Relaxed crystal structures

ErNi2ScO5 (Pmc21), relaxed in r2SCAN+U:
{"group": "Pmc2_1", "cell": {"a": 11.327, "b": 3.34, "c": 6.014}, "sites": [["Er", "2a", 0, 0.2415, 0], ["Ni", "4c", 0.2755, 0.2967, 0.3306], ["Sc", "2b", 0.5, 0.2036, 0.0024], ["O", "2b", 0.5, 0.3053, 0.3267], ["O", "4c", 0.1051, 0.2668, 0.3314], ["O", "4c", 0.3163, 0.1965, 0.0085]]}

ErNi2ScO5 (Cmcm), relaxed in r2SCAN+U:
{"group": "Cmcm", "cell": {"a": 3.075, "b": 9.747, "c": 12.831}, "sites": [["Sc", "4a", 0, 0, 0], ["Ni", "8f", 0, 0.2652, 0.1095], ["Er", "4c", 0, 0.5139, 0.25], ["O", "4c", 0, 0.1727, 0.25], ["O", "8f", 0, 0.3653, 0.5501], ["O", "8f", 0, 0.0943, 0.6433]]}

ErNi2ScO5 (Pbam), relaxed in r2SCAN+U:
{"group": "Pbam", "cell": {"a": 9.811, "b": 12.788, "c": 3.071}, "sites": [["Ni", "2a", 0, 0, 0], ["Ni", "2d", 0, 0.5, 0.5], ["Ni", "4g", 0.4733, 0.2074, 0], ["Sc", "4h", 0.2204, 0.1171, 0.5], ["Er", "4g", 0.2541, 0.3696, 0], ["O", "4h", 0.3642, 0.4667, 0.5], ["O", "4g", 0.0914, 0.1565, 0], ["O", "4h", 0.0882, 0.3588, 0.5], ["O", "4g", 0.3585, 0.0549, 0], ["O", "4h", 0.3383, 0.2533, 0.5]]}

ErNi2ScO5 (P21/c), relaxed in r2SCAN+U:
{"group": "P2_1/c", "cell": {"a": 5.211, "b": 12.622, "c": 6.101, "beta": 106.9}, "sites": [["Ni", "4e", -0.0083, -0.0023, 0.2481], ["Sc", "4e", 0.5332, 0.1057, 0.378], ["Ni", "4e", 0.5428, 0.1051, 0.8837], ["Er", "4e", 0.0404, 0.256, 0.5066], ["O", "4e", 0.3578, 0.2509, 0.3359], ["O", "4e", 0.7189, 0.9494, 0.4321], ["O", "4e", 0.7251, 0.9492, 0.9332], ["O", "4e", 0.1778, 0.8565, 0.3021], ["O", "4e", 0.1772, 0.8572, 0.7925]]}

ErNi2ScO5 (Cmc21), relaxed in r2SCAN+U:
{"group": "Cmc2_1", "cell": {"a": 3.083, "b": 9.892, "c": 12.534}, "sites": [["Ni", "4a", 0, 0.0012, 0], ["Sc", "4a", 0, 0.2695, 0.1027], ["Ni", "4a", 0, 0.2687, 0.3936], ["Er", "4a", 0, 0.5215, 0.2631], ["O", "4a", 0, 0.1789, 0.249], ["O", "4a", 0, 0.3579, 0.5503], ["O", "4a", 0, 0.3668, 0.9461], ["O", "4a", 0, 0.0895, 0.6455], ["O", "4a", 0, 0.0932, 0.8605]]}

ErNi2ScO5 (P-1), relaxed in r2SCAN+U:
{"group": "P-1", "cell": {"a": 6.123, "b": 5.217, "c": 12.48, "alpha": 87.19, "beta": 89.96, "gamma": 107.05}, "sites": [["Ni", "2i", 0.2441, -0.0004, 0], ["Ni", "2i", 0.381, 0.5309, 0.1006], ["Ni", "2i", 0.886, 0.5377, 0.1015], ["Sc", "2i", 0.5135, 0.0528, 0.201], ["Ni", "2i", 0.0142, 0.0576, 0.205], ["Er", "2i", 0.637, 0.5404, 0.3568], ["Er", "2i", 0.1309, 0.5298, 0.3521], ["Sc", "1b", 0, 0, 0.5], ["Sc", "1f", 0.5, 0, 0.5], ["O", "2i", 0.4609, 0.8502, 0.3479], ["O", "2i", 0.9646, 0.8505, 0.3482], ["O", "2i", 0.3379, 0.3326, 0.2454], ["O", "2i", 0.8281, 0.3313, 0.2455], ["O", "2i", 0.1995, 0.799, 0.1493], ["O", "2i", 0.7004, 0.8003, 0.1485], ["O", "2i", 0.0656, 0.2645, 0.0512], ["O", "2i", 0.5669, 0.2661, 0.0475], ["O", "2i", 0.3216, 0.2844, 0.465], ["O", "2i", 0.8207, 0.2847, 0.4641]]}

ErNi2ScO5 (P-1), relaxed in r2SCAN+U:
{"group": "P-1", "cell": {"a": 6.13, "b": 5.215, "c": 24.915, "alpha": 86.77, "beta": 89.98, "gamma": 107.08}, "sites": [["Ni", "2i", 0.2503, -0.0002, -0.0002], ["Ni", "2i", 0.3822, 0.5284, 0.0501], ["Ni", "2i", 0.8822, 0.5294, 0.0496], ["Ni", "2i", 0.5113, 0.0573, 0.099], ["Ni", "2i", 0.0172, 0.0577, 0.099], ["Ni", "2i", 0.6451, 0.5865, 0.1498], ["Ni", "2i", 0.1495, 0.5928, 0.1506], ["Sc", "2i", 0.7765, 0.1053, 0.2003], ["Ni", "2i", 0.2774, 0.1103, 0.2019], ["Er", "2i", 0.8988, 0.5892, 0.2785], ["Er", "2i", 0.3937, 0.5791, 0.2758], ["Sc", "2i", 0.7614, 0.0486, 0.3501], ["Sc", "2i", 0.2632, 0.0478, 0.3492], ["Er", "2i", 0.6277, 0.5119, 0.4249], ["Er", "2i", 0.1286, 0.5126, 0.4247], ["Sc", "2i", 0.75, -0.0003, 0.5002], ["O", "2i", 0.0667, 0.2642, 0.0247], ["O", "2i", 0.5653, 0.2644, 0.0247], ["O", "2i", 0.1986, 0.7927, 0.0746], ["O", "2i", 0.6975, 0.7928, 0.0748], ["O", "2i", 0.33, 0.3203, 0.1251], ["O", "2i", 0.8302, 0.3221, 0.1233], ["O", "2i", 0.4634, 0.8528, 0.1741], ["O", "2i", 0.9634, 0.8546, 0.1737], ["O", "2i", 0.6009, 0.3846, 0.2223], ["O", "2i", 0.091, 0.3831, 0.2225], ["O", "2i", 0.7234, 0.8999, 0.2739], ["O", "2i", 0.227, 0.9001, 0.2739], ["O", "2i", 0.5837, 0.3333, 0.332], ["O", "2i", 0.0834, 0.3331, 0.3318], ["O", "2i", 0.9409, 0.764, 0.3687], ["O", "2i", 0.4414, 0.7639, 0.3692], ["O", "2i", 0.8005, 0.2006, 0.4252], ["O", "2i", 0.3, 0.2004, 0.4251], ["O", "2i", 0.9323, 0.7289, 0.4798], ["O", "2i", 0.4322, 0.7286, 0.48]]}

ErNi2ScO5 (P-1), relaxed in r2SCAN+U:
{"group": "P-1", "cell": {"a": 6.102, "b": 5.208, "c": 12.712, "alpha": 89.93, "beta": 83.09, "gamma": 106.9}, "sites": [["Ni", "2i", 0.3009, 0.2655, 0.05], ["Ni", "2i", 0.8084, 0.2746, 0.0516], ["Sc", "2i", 0.4106, 0.7896, 0.1535], ["Ni", "2i", 0.9106, 0.7997, 0.1543], ["Er", "2i", 0.4949, 0.2827, 0.3038], ["Er", "2i", 0.9964, 0.2844, 0.2938], ["Ni", "2i", 0.3324, 0.7769, 0.445], ["Sc", "2i", 0.8282, 0.7583, 0.4459], ["O", "2i", 0.3253, 0.602, 0.2998], ["O", "2i", 0.8242, 0.6014, 0.2984], ["O", "2i", 0.2252, 0.0744, 0.1926], ["O", "2i", 0.7154, 0.0744, 0.193], ["O", "2i", 0.1082, 0.5347, 0.1012], ["O", "2i", 0.6108, 0.538, 0.0983], ["O", "1a", 0, 0, 0], ["O", "1d", 0.5, 0, 0], ["O", "2i", 0.1565, 0.0589, 0.4058], ["O", "2i", 0.667, 0.06, 0.4081], ["O", "1g", 0, 0.5, 0.5], ["O", "1h", 0.5, 0.5, 0.5]]}

ErNi2ScO5 (P-1), relaxed in r2SCAN+U:
{"group": "P-1", "cell": {"a": 6.098, "b": 5.2, "c": 25.405, "alpha": 90.01, "beta": 83.09, "gamma": 106.9}, "sites": [["Ni", "2i", 0.302, 0.2669, 0.0247], ["Ni", "2i", 0.8075, 0.2686, 0.024], ["Ni", "2i", 0.4135, 0.8023, 0.0738], ["Ni", "2i", 0.9149, 0.8086, 0.0748], ["Sc", "2i", 0.5206, 0.3263, 0.1258], ["Ni", "2i", 0.0196, 0.3339, 0.1261], ["Er", "2i", 0.6044, 0.8191, 0.2012], ["Er", "2i", 0.1063, 0.8205, 0.1955], ["Ni", "2i", 0.4419, 0.3126, 0.2717], ["Sc", "2i", 0.9383, 0.2964, 0.272], ["Sc", "2i", 0.282, 0.7789, 0.3263], ["Ni", "2i", 0.7782, 0.7617, 0.3264], ["Er", "2i", 0.1134, 0.253, 0.4015], ["Er", "2i", 0.6157, 0.2544, 0.3976], ["Ni", "2i", 0.1979, 0.7342, 0.4727], ["Sc", "2i", 0.702, 0.7516, 0.4728], ["O", "1a", 0, 0, 0], ["O", "1d", 0.5, 0, 0], ["O", "2i", 0.1078, 0.5329, 0.05], ["O", "2i", 0.6097, 0.5342, 0.0482], ["O", "2i", 0.2177, 0.0698, 0.0997], ["O", "2i", 0.7197, 0.0736, 0.0982], ["O", "2i", 0.3358, 0.6111, 0.145], ["O", "2i", 0.8242, 0.6098, 0.1455], ["O", "2i", 0.4349, 0.1392, 0.199], ["O", "2i", 0.934, 0.1379, 0.1982], ["O", "2i", 0.2657, 0.5963, 0.252], ["O", "2i", 0.7777, 0.5977, 0.2531], ["O", "2i", 0.1104, 0.0389, 0.2997], ["O", "2i", 0.6098, 0.0368, 0.2988], ["O", "2i", 0.4431, 0.4768, 0.3449], ["O", "2i", 0.9535, 0.4791, 0.3463], ["O", "2i", 0.2851, 0.9345, 0.4004], ["O", "2i", 0.7855, 0.9348, 0.3988], ["O", "2i", 0.3953, 0.4588, 0.4528], ["O", "2i", 0.8831, 0.4564, 0.4541], ["O", "1b", 0, 0, 0.5], ["O", "1f", 0.5, 0, 0.5]]}

ErMg2ScO5 (P-1), no spin, relaxed in r2SCAN+U:
{"group": "P-1", "cell": {"a": 6.09, "b": 5.233, "c": 25.563, "alpha": 89.98, "beta": 83.15, "gamma": 106.8}, "sites": [["Mg", "2i", 0.3033, 0.2693, 0.0243], ["Mg", "2i", 0.8076, 0.2706, 0.0242], ["Mg", "2i", 0.4126, 0.8044, 0.0745], ["Mg", "2i", 0.9162, 0.8102, 0.0754], ["Sc", "2i", 0.5193, 0.3286, 0.1281], ["Mg", "2i", 0.0196, 0.3322, 0.1266], ["Er", "2i", 0.6062, 0.8216, 0.2008], ["Er", "2i", 0.1058, 0.8211, 0.198], ["Mg", "2i", 0.4416, 0.309, 0.2728], ["Sc", "2i", 0.9381, 0.2995, 0.2721], ["Sc", "2i", 0.2812, 0.775, 0.3274], ["Mg", "2i", 0.7774, 0.765, 0.3268], ["Er", "2i", 0.1124, 0.2517, 0.4007], ["Er", "2i", 0.6134, 0.2525, 0.399], ["Mg", "2i", 0.1973, 0.7376, 0.4729], ["Sc", "2i", 0.7021, 0.7482, 0.4724], ["O", "1a", 0, 0, 0], ["O", "1d", 0.5, 0, 0], ["O", "2i", 0.1097, 0.5364, 0.0496], ["O", "2i", 0.6089, 0.5358, 0.0495], ["O", "2i", 0.2214, 0.0771, 0.0994], ["O", "2i", 0.7191, 0.0795, 0.0987], ["O", "2i", 0.3334, 0.6119, 0.146], ["O", "2i", 0.8273, 0.612, 0.1459], ["O", "2i", 0.4341, 0.1373, 0.2003], ["O", "2i", 0.9347, 0.1373, 0.1989], ["O", "2i", 0.2686, 0.5931, 0.2531], ["O", "2i", 0.7754, 0.5941, 0.2534], ["O", "2i", 0.1097, 0.0381, 0.3001], ["O", "2i", 0.6095, 0.0367, 0.2995], ["O", "2i", 0.444, 0.4803, 0.346], ["O", "2i", 0.9502, 0.4813, 0.3463], ["O", "2i", 0.2842, 0.9361, 0.4006], ["O", "2i", 0.7847, 0.9365, 0.3991], ["O", "2i", 0.3916, 0.4612, 0.4535], ["O", "2i", 0.8849, 0.4603, 0.4537], ["O", "1b", 0, 0, 0.5], ["O", "1f", 0.5, 0, 0.5]]}

ErMg2ScO5 (Pbam), no spin, relaxed in r2SCAN+U:
{"group": "Pbam", "cell": {"a": 10.099, "b": 12.769, "c": 3.042}, "sites": [["Mg", "2a", 0, 0, 0], ["Mg", "2d", 0, 0.5, 0.5], ["Mg", "4g", 0.4756, 0.2135, 0], ["Sc", "4h", 0.2236, 0.1172, 0.5], ["Er", "4g", 0.249, 0.3717, 0], ["O", "4h", 0.3632, 0.467, 0.5], ["O", "4g", 0.0961, 0.1548, 0], ["O", "4h", 0.0874, 0.3585, 0.5], ["O", "4g", 0.36, 0.0542, 0], ["O", "4h", 0.3389, 0.2547, 0.5]]}

ErNi2ScO5 (P-1), relaxed in r2SCAN+U:
{"group": "P-1", "cell": {"a": 6.106, "b": 5.209, "c": 12.695, "alpha": 85.82, "beta": 96.89, "gamma": 106.93}, "sites": [["Ni", "2i", 0.0813, 0.2675, 0.0496], ["Ni", "2i", 0.58, 0.2746, 0.052], ["Sc", "2i", 0.2378, 0.7918, 0.1525], ["Ni", "2i", 0.7379, 0.8006, 0.1545], ["Er", "2i", 0.397, 0.2834, 0.304], ["Er", "2i", 0.8937, 0.2859, 0.2932], ["Ni", "2i", 0.3049, 0.7771, 0.4448], ["Sc", "2i", 0.8014, 0.7587, 0.4459], ["O", "2i", 0.2256, 0.6032, 0.2994], ["O", "2i", 0.7235, 0.6019, 0.2983], ["O", "2i", 0.0729, 0.0755, 0.1923], ["O", "2i", 0.5611, 0.0748, 0.1932], ["O", "2i", 0.9098, 0.5344, 0.1013], ["O", "2i", 0.4088, 0.5383, 0.0981], ["O", "2i", 0.2483, 0.0011, -0.0033], ["O", "2i", 0.1092, 0.0594, 0.4057], ["O", "2i", 0.6215, 0.0604, 0.4082], ["O", "1g", 0, 0.5, 0.5], ["O", "1h", 0.5, 0.5, 0.5]]}

ErNi2ScO5 (P21/c), relaxed in r2SCAN+U:
{"group": "P2_1/c", "cell": {"a": 13.372, "b": 6.111, "c": 9.96, "beta": 109.55}, "sites": [["Er", "4e", 0.1932, 0.1249, 0.4524], ["Er", "4e", 0.2102, 0.6262, 0.4642], ["Ni", "4e", 0.0554, 0.1251, 0.6394], ["Ni", "4e", 0.3459, 0.6248, 0.7734], ["Ni", "4e", 0.448, 0.6227, 0.0867], ["Ni", "4e", 0.4507, 0.1275, 0.0917], ["Sc", "4e", 0.054, 0.6291, 0.6469], ["Sc", "4e", 0.347, 0.1267, 0.7768], ["O", "4e", 0.0099, 0.1245, 0.2603], ["O", "4e", 0.0916, 0.6314, 0.0152], ["O", "4e", 0.0947, 0.1142, 0.0176], ["O", "4e", 0.2005, 0.1219, 0.7985], ["O", "4e", 0.2017, 0.6277, 0.7996], ["O", "4e", 0.307, 0.6177, 0.1163], ["O", "4e", 0.308, 0.1313, 0.1162], ["O", "4e", 0.3988, 0.6238, 0.4326], ["O", "4e", 0.4018, 0.1256, 0.4315], ["O", "4e", 0.4965, 0.6248, 0.749]]}

ErNi2ScO5 (P-1), relaxed in HSE06:
{"group": "P-1", "cell": {"a": 6.094, "b": 5.199, "c": 12.674, "alpha": 85.87, "beta": 96.9, "gamma": 106.9}, "sites": [["Ni", "2i", 0.0813, 0.2677, 0.0496], ["Ni", "2i", 0.5794, 0.273, 0.0518], ["Sc", "2i", 0.2379, 0.7917, 0.1522], ["Ni", "2i", 0.7373, 0.7982, 0.1539], ["Er", "2i", 0.3968, 0.2823, 0.3043], ["Er", "2i", 0.8935, 0.2852, 0.2926], ["Ni", "2i", 0.3044, 0.7754, 0.4453], ["Sc", "2i", 0.8014, 0.759, 0.4458], ["O", "2i", 0.2253, 0.6023, 0.2992], ["O", "2i", 0.723, 0.6008, 0.2981], ["O", "2i", 0.0729, 0.0753, 0.1917], ["O", "2i", 0.5607, 0.074, 0.1927], ["O", "2i", 0.9102, 0.5354, 0.1006], ["O", "2i", 0.4085, 0.5392, 0.0973], ["O", "2i", 0.2487, 0.001, -0.0031], ["O", "2i", 0.1087, 0.0589, 0.4059], ["O", "2i", 0.6216, 0.0599, 0.4084], ["O", "1g", 0, 0.5, 0.5], ["O", "1h", 0.5, 0.5, 0.5]]}

ErNi2ScO5 (P2/c), relaxed in HSE06:
{"group": "P2/c", "cell": {"a": 12.813, "b": 5.877, "c": 5.332, "beta": 90.11}, "sites": [["Er", "4g", 0.4188, 0.2473, 0.4996], ["Ni", "2e", 0, 0.3753, 0.25], ["Ni", "2e", 0, 0.8738, 0.25], ["Ni", "4g", 0.1899, 0.1217, 0.4114], ["Sc", "4g", 0.2023, 0.3596, 0.9236], ["O", "2f", 0.5, 0.0118, 0.25], ["O", "2f", 0.5, 0.5136, 0.25], ["O", "4g", 0.0911, 0.1238, 0.0815], ["O", "4g", 0.0931, 0.3782, 0.5861], ["O", "4g", 0.2752, 0.1219, 0.7279], ["O", "4g", 0.2768, 0.3745, 0.2603]]}
